Relaxed structures from a DFT study of the aqueous equilibrium [WO(O2)(OH)2(H2O)2] ⇌ [WO2(O2)(OH)]⁻ + 2 H2O + H⁺; ligand, in any protonation state: peroxide

They can include metastable forms and fragments. Learned potentials proposed many of the starting structures.

A dissolved species (6 H, 7 O and 1 W atoms, singlet), relaxed in B3LYP-D4 in a continuum of water:
14
pbc="F F F"
W 0.228 0.527 -0.604
O -1.358 1.384 -1.342
O -0.689 2.227 -0.354
O 1.447 -1.202 0.048
O 1.412 0.952 -1.771
O 1.163 1.069 1.042
O -0.535 -1.072 -1.463
O -1.265 -0.232 1.056
H 1.015 -2.064 -0.088
H 1.734 -1.157 0.977
H 0.82 1.87 1.467
H -1.418 -0.957 -1.846
H -1.633 -1.12 0.913
H -0.919 -0.226 1.964

A dissolved species (4 H, 6 O and 1 W atoms, singlet), relaxed in B3LYP-D4 in a continuum of water:
11
pbc="F F F"
W 0.104 -0.93 -0.169
O 1.97 -0.474 -0.45
O 1.132 -0.212 -1.653
O 0.096 1.443 0.365
O 0.029 -2.62 -0.438
O -1.591 -0.44 -0.861
O 0.127 -0.908 1.725
H 0.24 2.016 -0.407
H -0.718 1.772 0.78
H -1.797 0.476 -1.116
H 0.408 -0.121 2.222

A dissolved species (2 H, 5 O and 1 W atoms, singlet), relaxed in B3LYP-D4 in a continuum of water:
8
pbc="F F F"
W 0.255 0.328 -0.028
O -1.464 1.205 -0.115
O -1.012 0.698 -1.441
O 1.486 1.514 -0.046
O 0.984 -1.164 -0.904
O 0.063 -0.176 1.77
H 0.442 -1.833 -1.36
H -0.753 -0.572 2.124

A dissolved species (6 H, 7 O and 1 W atoms, singlet), relaxed in B3LYP-D4 in a continuum of water:
14
pbc="F F F"
W -0.331 -0.259 -1.087
O -1.475 0.969 0.006
O -1.995 0.501 1.262
O 0.097 -1.064 1.022
O -1.479 -1.543 -1.302
O -0.453 0.726 -2.51
O 1.328 -1.168 -1.457
O 1.241 1.294 -0.26
H -1.909 1.296 1.821
H -0.597 -0.671 1.598
H 0.951 -0.807 1.407
H 1.539 -1.982 -0.974
H 0.967 1.784 0.532
H 2.117 0.925 -0.057

A dissolved species (6 H, 7 O and 1 W atoms, singlet), relaxed in B3LYP-D4 in a continuum of water:
14
pbc="F F F"
W 0.447 -0.85 0.688
O 0.417 1.63 0.483
O 1.298 2.148 -0.528
O -1.247 -0.586 -0.924
O 0.192 -2.559 0.57
O 1.761 -0.658 1.799
O 1.428 -0.452 -0.956
O -0.975 -0.257 1.845
H -0.465 1.935 0.193
H 1.544 1.296 -0.979
H -2.123 -0.945 -0.702
H -1.406 0.317 -1.246
H 1.027 -0.752 -1.788
H -1.898 -0.266 1.545

A dissolved species (2 H, 5 O and 1 W atoms, singlet), relaxed in B3LYP-D4 in a continuum of water:
8
pbc="F F F"
W 0.039 0.275 0.099
O -1.794 0.2 0.752
O -1.609 1.149 -0.378
O 0.656 -0.052 -1.643
O 0.43 -1.307 1.038
O 0.993 1.451 0.889
H -0.23 -2.004 1.198
H 1.515 0.288 -1.955

A dissolved species with 12 outer waters (30 H, 19 O and 1 W atoms, singlet), relaxed in B3LYP-D4 in a continuum of water:
50
pbc="F F F"
W 0.993 0.131 -0.847
O -0.013 1.467 -1.888
O 0.771 2.077 -0.826
O 1.366 -1.797 0.021
O 2.428 -0.034 -1.774
O 1.74 0.602 0.904
O -0.169 -1.018 -2.046
O -0.896 -0.041 0.449
H 1.493 -2.604 -0.585
H 0.827 -2.047 0.817
H 2.205 -0.088 1.434
H -0.039 -1.971 -1.926
H -1.703 -0.26 -0.07
H -0.823 -0.734 1.153
O -2.799 -0.587 -1.47
H -3.307 -1.411 -1.418
H -1.927 -0.826 -1.874
O 1.749 -3.799 -1.562
H 2.011 -3.468 -2.464
H 0.957 -4.34 -1.702
O -2.575 2.196 -1.073
H -2.987 1.313 -1.157
H -1.662 2.023 -1.395
O 0.722 -0.875 -4.613
H 0.011 -1.17 -5.202
H 0.316 -0.855 -3.71
O -2.134 2.816 1.623
H -2.914 2.504 2.107
H -2.303 2.567 0.683
O -0.252 -2.03 2.152
H -0.852 -2.749 2.401
H 0.002 -1.556 2.985
O 1.653 4.054 3.73
H 1.56 4.002 4.693
H 1.134 3.284 3.388
O 0.592 -0.402 4.13
H 0.345 -0.384 5.067
H 0.36 0.487 3.753
O 2.968 -0.976 2.796
H 2.982 -1.926 2.608
H 2.205 -0.849 3.403
O 0.245 1.909 2.745
H 0.77 1.498 2.011
H -0.613 2.179 2.34
O 2.54 -2.817 -3.948
H 1.891 -2.143 -4.273
H 2.6 -3.477 -4.655
O -3.783 4.083 -2.7
H -4.32 4.629 -2.106
H -3.365 3.412 -2.11

A dissolved species with 12 outer waters (30 H, 19 O and 1 W atoms, singlet), relaxed in B3LYP-D4 in a continuum of water:
50
pbc="F F F"
W 0.504 0.824 -0.364
O -0.794 2.059 -1.176
O -0.553 2.383 0.219
O 1.567 -1.06 -0.227
O 1.982 1.637 -0.785
O 0.838 0.631 1.526
O 0.137 -0.041 -2.13
O -1.206 -0.464 0.211
H 2.165 -1.303 -1.005
H 2.138 -1.155 0.588
H 0.155 0.922 2.181
H 0.476 -0.938 -2.252
H -2.007 -0.667 -0.34
H -1.295 -0.885 1.107
O -1.266 0.705 -4.33
H -0.721 0.414 -3.553
H -1.443 -0.105 -4.831
O -3.485 -0.782 -1.134
H -3.707 -1.551 -1.681
H -3.471 0.012 -1.739
O 4.038 1.297 1.178
H 3.382 1.483 0.473
H 4.899 1.35 0.737
O -1.309 -1.559 2.654
H -1.919 -2.284 2.851
H -0.404 -1.871 2.921
O -2.924 2.287 1.726
H -2.189 2.274 1.079
H -3.469 1.489 1.528
O 1.202 -2.209 3.45
H 1.398 -3.155 3.522
H 1.929 -1.839 2.9
O -4.48 0.009 1.321
H -4.199 -0.353 0.449
H -4.156 -0.635 1.969
O -1.076 1.112 3.437
H -1.311 0.165 3.344
H -1.787 1.583 2.942
O 3.167 -1.623 -2.223
H 3.312 -0.731 -2.632
H 2.752 -2.161 -2.914
O -3.206 1.494 -2.527
H -2.651 1.226 -3.298
H -2.532 1.824 -1.898
O 3.404 0.948 -3.082
H 4.297 1.323 -3.05
H 2.942 1.319 -2.298
O 3.259 -1.228 1.827
H 3.634 -0.321 1.679
H 3.982 -1.849 1.652

A dissolved species (1 H, 5 O and 1 W atoms, charge -1, singlet), relaxed in B3LYP-D4 in a continuum of water:
7
pbc="F F F"
W 0.163 0.136 0.432
O -1.499 -0.628 -0.373
O -1.593 -0.372 1.09
O 0.303 1.824 0.871
O 0.946 0.068 -1.326
O 1.271 -0.82 1.391
H 0.409 -0.209 -2.085

A dissolved species (3 H, 6 O and 1 W atoms, charge -1, singlet), relaxed in B3LYP-D4 in a continuum of water:
10
pbc="F F F"
W 0.111 0.203 -0.245
O -1.347 1.184 -1.134
O -0.332 2.094 -0.63
O 0.604 -1.088 1.177
O -1.312 -1.196 -0.326
O 1.136 -0.24 -1.551
O 1.321 1.241 0.947
H 1.804 0.651 1.546
H 0.07 -1.896 1.115
H -2.056 -0.951 -0.898

A dissolved species (3 H, 6 O and 1 W atoms, charge -1, singlet), relaxed in B3LYP-D4 in a continuum of water:
10
pbc="F F F"
W -0.046 0.82 0.207
O 0.706 -1.395 -1.645
O 0.037 -0.117 -1.597
O 1.611 1.373 0.267
O -0.689 1.251 1.994
O -1.072 1.988 -0.605
O -0.294 -1.042 0.82
H 0.167 -1.875 -2.298
H -0.392 0.684 2.723
H -0.029 -1.685 0.135

A dissolved species (3 H, 6 O and 1 W atoms, charge -1, singlet), relaxed in B3LYP-D4 in a continuum of water:
10
pbc="F F F"
W 0.709 -0.637 0.372
O -0.579 -0.988 1.792
O -1.165 -1.399 0.479
O 1.616 0.716 1.048
O 0.664 -0.445 -1.556
O 1.786 -2 0.46
O -0.891 1.32 0.09
H 0.005 0.15 -1.946
H -0.477 2.121 -0.27
H -1.667 1.16 -0.469

A dissolved species (5 H, 7 O and 1 W atoms, charge -1, singlet), relaxed in B3LYP-D4 in a continuum of water:
13
pbc="F F F"
W 0.372 -0.596 0.963
O 0.86 -0.148 -2.064
O -0.048 -0.779 -1.128
O 1.449 -1.951 1.212
O -1.347 -1.518 0.862
O 1.623 0.718 0.286
O 0.159 0.098 2.564
O -1.218 1.316 0.429
H 0.28 0.481 -2.528
H -0.819 2.176 0.639
H 1.679 0.696 -0.694
H -1.356 1.337 -0.532
H -1.636 -1.83 -0.01

A dissolved species (5 H, 7 O and 1 W atoms, charge -1, singlet), relaxed in B3LYP-D4 in a continuum of water:
13
pbc="F F F"
W 0.239 -0.402 0.939
O 0.294 -2.054 -1.556
O 1.126 -1.457 -0.537
O -0.397 -1.708 1.903
O -0.603 1.164 1.762
O 1.837 -0.066 1.589
O 0.952 1.415 -0.637
O -1.287 -0.361 -0.42
H -1.538 1.296 1.546
H 0.934 1.128 -1.564
H 0.368 2.19 -0.603
H -1.371 0.404 -1.008
H -0.554 -1.549 -1.414

A dissolved species (1 H, 5 O and 1 W atoms, charge -1, singlet), relaxed in B3LYP-D4 in a continuum of water:
7
pbc="F F F"
W 0.248 -0.407 0.02
O -1.358 0.301 -0.933
O -0.935 -1.056 -1.377
O 0.145 -1.618 1.278
O 1.828 -0.46 -0.73
O 0.276 1.231 1.034
H -0.205 2.008 0.708

A dissolved species (1 H, 5 O and 1 W atoms, charge -1, singlet), relaxed in B3LYP-D4 in a continuum of water:
7
pbc="F F F"
W -0.279 0.171 0.164
O 0.768 1.299 -1.12
O -0.37 2.006 -0.47
O -1.837 -0.521 -0.218
O 0.994 -1.199 -0.346
O -0.113 0.297 1.899
H 0.836 -2.054 0.091

A dissolved species (3 H, 6 O and 1 W atoms, charge -1, singlet), relaxed in B3LYP-D4 in a continuum of water:
10
pbc="F F F"
W -0.671 -0.165 -0.39
O 0.789 0.893 2.008
O -0.465 0.958 1.302
O 1.223 0.359 -0.595
O -0.486 -0.674 -2.26
O -2.188 0.686 -0.606
O -0.921 -1.706 0.396
H 0.763 0.018 2.44
H 1.6 0.7 0.238
H 0.356 -1.07 -2.533

A dissolved species with 12 outer waters (25 H, 17 O and 1 W atoms, charge -1, singlet), relaxed in B3LYP-D4 in a continuum of water:
43
pbc="F F F"
W -0.975 0.187 1.474
O -2.697 -0.42 0.659
O -2.757 -0.212 2.128
O -0.702 1.848 1.983
O -0.211 0.108 -0.283
O 0.07 -0.886 2.37
H -0.774 0.247 -1.108
O -2.956 -1.937 -2.752
H -2.623 -2.489 -3.477
H -2.711 -2.421 -1.921
O 2.698 -1.81 2.641
H 2.953 -1.822 1.686
H 1.78 -1.467 2.628
O -1.795 3.9 0.363
H -0.962 4.275 -0.008
H -1.481 3.197 0.968
O 2.428 0.858 -0.507
H 1.472 0.608 -0.515
H 2.613 1.183 -1.401
O -1.678 0.414 -2.434
H -2.141 -0.451 -2.616
H -1.16 0.612 -3.229
O 2.543 -4.429 3.459
H 2.618 -3.484 3.174
H 3.343 -4.594 3.978
O -2.237 -3.017 -0.337
H -1.261 -2.995 -0.432
H -2.446 -2.186 0.142
O -3.294 2.576 -1.572
H -2.738 3.034 -0.899
H -2.747 1.823 -1.88
O 0.555 -2.544 -0.809
H 0.322 -1.599 -0.662
H 0.584 -2.642 -1.773
O 0.702 4.819 -0.491
H 1.176 4.171 0.091
H 0.913 4.543 -1.395
O 1.813 2.984 1.222
H 0.981 2.619 1.587
H 2.142 2.267 0.634
O 3.21 -1.805 -0.075
H 2.361 -2.211 -0.352
H 3.068 -0.849 -0.261

A dissolved species with 12 outer waters (25 H, 17 O and 1 W atoms, charge -1, singlet), relaxed in B3LYP-D4 in a continuum of water:
43
pbc="F F F"
W 1.893 -1.294 0.98
O 1.622 -3.24 1.324
O 1.751 -2.423 2.561
O 0.7 -0.036 1.334
O 1.659 -1.62 -0.87
O 3.502 -0.623 1.034
H 0.832 -2.06 -1.269
O -1.94 1.41 -1.417
H -1.041 1.745 -1.168
H -1.776 0.784 -2.139
O -0.445 -2.563 -2.051
H -0.563 -1.841 -2.711
H -1.224 -2.523 -1.446
O -2.583 1.79 2.878
H -2.995 1.347 3.635
H -2.495 1.088 2.186
O -0.282 -0.503 -3.901
H 0.433 0.031 -3.479
H -0.932 0.137 -4.227
O -2.05 -0.058 0.9
H -1.085 -0.115 1.087
H -2.094 0.472 0.063
O 0.714 4.167 1.299
H 0.497 3.508 2.008
H -0.039 4.777 1.282
O 0.535 2.107 -0.516
H 0.611 2.938 0.013
H 0.626 1.39 0.147
O 0.174 2.147 3.068
H 0.451 1.38 2.524
H -0.809 2.065 3.094
O -0.972 -4.332 1.39
H -1.526 -3.718 0.861
H -0.075 -3.939 1.356
O -2.441 -2.517 -0.167
H -2.39 -1.62 0.258
H -3.374 -2.661 -0.385
O 1.819 0.654 -2.479
H 1.822 -0.166 -1.935
H 1.398 1.313 -1.881
O 4.372 1.073 -1.148
H 3.579 1.008 -1.716
H 4.14 0.526 -0.373

A dissolved species with 12 outer waters (27 H, 18 O and 1 W atoms, charge -1, singlet), relaxed in B3LYP-D4 in a continuum of water:
46
pbc="F F F"
W -0.156 -0.252 0.956
O -1.868 -0.611 1.799
O -2.035 -0.786 0.335
O 0.678 0.787 2.122
O 0.41 0.184 -0.859
O 0.661 -1.77 1.105
O -1.266 1.922 0.542
H -0.262 0.598 -1.451
H -0.622 2.668 0.649
H -1.485 1.939 -0.417
O 2.307 2.26 -0.736
H 1.696 1.493 -0.825
H 2.535 2.505 -1.645
O -2.149 -3.455 -0.269
H -2.132 -2.494 -0.037
H -2.911 -3.555 -0.859
O 0.261 -4.168 -1.429
H 0.71 -3.342 -1.719
H -0.6 -3.882 -1.043
O 3.452 0.523 2.327
H 3.751 1.415 2.559
H 2.476 0.606 2.257
O 0.606 3.922 0.592
H 0.377 4.704 0.069
H 1.281 3.424 0.061
O -1.701 1.436 -2.152
H -2.629 1.169 -1.926
H -1.762 2.139 -2.815
O 0.918 3.279 3.31
H 0.821 2.342 3.035
H 0.847 3.74 2.451
O 1.977 -4.935 0.547
H 2.29 -5.826 0.334
H 1.311 -4.721 -0.158
O -4.02 0.599 -0.965
H -4.182 1.341 -0.343
H -3.397 0.032 -0.452
O 3.7 -2.874 -0.359
H 3.182 -3.618 0.019
H 3.073 -2.461 -0.989
O -3.933 2.496 1.144
H -2.959 2.381 1.062
H -4.086 3.439 0.983
O 1.709 -1.869 -2.093
H 1.88 -1.635 -3.018
H 1.246 -1.089 -1.699

A dissolved species with 12 outer waters (27 H, 18 O and 1 W atoms, charge -1, singlet), relaxed in B3LYP-D4 in a continuum of water:
46
pbc="F F F"
W 0.038 -1.144 0.675
O -1.049 -1.298 2.326
O -1.625 -2.136 1.233
O 0.897 0.377 1.042
O -0.085 -1.33 -1.202
O 1.251 -2.375 0.963
O -1.67 0.439 0.223
H -0.375 -0.586 -1.816
H -1.302 1.254 -0.173
H -2.456 0.183 -0.324
O -4.307 -1.475 1.389
H -4.167 -0.758 2.047
H -3.394 -1.834 1.294
O 1.662 0.247 -4.381
H 2.037 -0.604 -4.035
H 2.353 0.909 -4.229
O 2.549 -2.147 -3.437
H 3.272 -2.526 -3.959
H 2.895 -2.103 -2.507
O 3.452 -1.713 2.616
H 4.197 -1.682 1.997
H 2.684 -1.942 2.053
O 0.053 2.435 -0.719
H 0.006 3.337 -0.368
H 0.562 1.916 -0.063
O -2.428 2.857 2.39
H -2.546 2.823 1.429
H -1.46 2.698 2.528
O -3.172 0.295 3.27
H -2.988 1.213 2.964
H -2.382 -0.212 2.981
O 3.456 -1.988 -0.877
H 2.732 -2.294 -0.296
H 3.507 -1.023 -0.676
O 3.378 0.691 -0.166
H 2.507 0.624 0.289
H 3.212 1.258 -0.934
O -0.567 0.674 -2.849
H -0.364 1.422 -2.253
H 0.233 0.579 -3.425
O -3.973 -0.248 -1.028
H -4.245 -0.723 -0.201
H -3.876 -0.942 -1.697
O 0.198 2.266 2.894
H 0.481 1.587 2.234
H 0.819 3.001 2.777
